Relaxed crystal structures

TlMnIO6 (P312), relaxed in r2SCAN:
{"group": "P312", "cell": {"a": 5.035, "c": 6.309}, "sites": [["Tl", "1a", 0, 0, 0], ["Mn", "1d", "1/3", "2/3", 0.5], ["I", "1f", "2/3", "1/3", 0.5], ["O", "6l", 0.3805, 0.0014, 0.668]]}

TlUO3 (Fd-3m), relaxed in r2SCAN:
{"group": "Fd-3m", "origin": 2, "cell": {"a": 11.374}, "sites": [["Tl", "16d", 0.5, 0.5, 0.5], ["U", "16c", 0, 0, 0], ["O", "48f", 0.3164, 0.125, 0.125]]}

TlBa2BiO6 (Fm-3m), relaxed in r2SCAN:
{"group": "Fm-3m", "cell": {"a": 8.6}, "sites": [["Ba", "8c", 0.25, 0.25, 0.25], ["Tl", "4a", 0, 0, 0], ["Bi", "4b", 0.5, 0.5, 0.5], ["O", "24e", 0.2569, 0, 0]]}

Tl3U4O12 (Im-3m), relaxed in r2SCAN:
{"group": "Im-3m", "cell": {"a": 8.57}, "sites": [["Tl", "6b", 0, 0.5, 0.5], ["U", "8c", 0.25, 0.25, 0.25], ["O", "24h", 0, 0.2527, 0.2527]]}

TlNpO3 (Pm-3m), relaxed in r2SCAN:
{"group": "Pm-3m", "cell": {"a": 4.308}, "sites": [["Tl", "1a", 0, 0, 0], ["Np", "1b", 0.5, 0.5, 0.5], ["O", "3c", 0, 0.5, 0.5]]}

KTlU2O6 (Fm-3m), relaxed in r2SCAN:
{"group": "Fm-3m", "cell": {"a": 8.633}, "sites": [["Tl", "4a", 0, 0, 0], ["K", "4b", 0.5, 0.5, 0.5], ["U", "8c", 0.25, 0.25, 0.25], ["O", "24d", 0, 0.25, 0.25]]}

TlUO3 (Pm-3m), relaxed in HSE06:
{"group": "Pm-3m", "cell": {"a": 4.317}, "sites": [["Tl", "1a", 0, 0, 0], ["U", "1b", 0.5, 0.5, 0.5], ["O", "3c", 0, 0.5, 0.5]]}
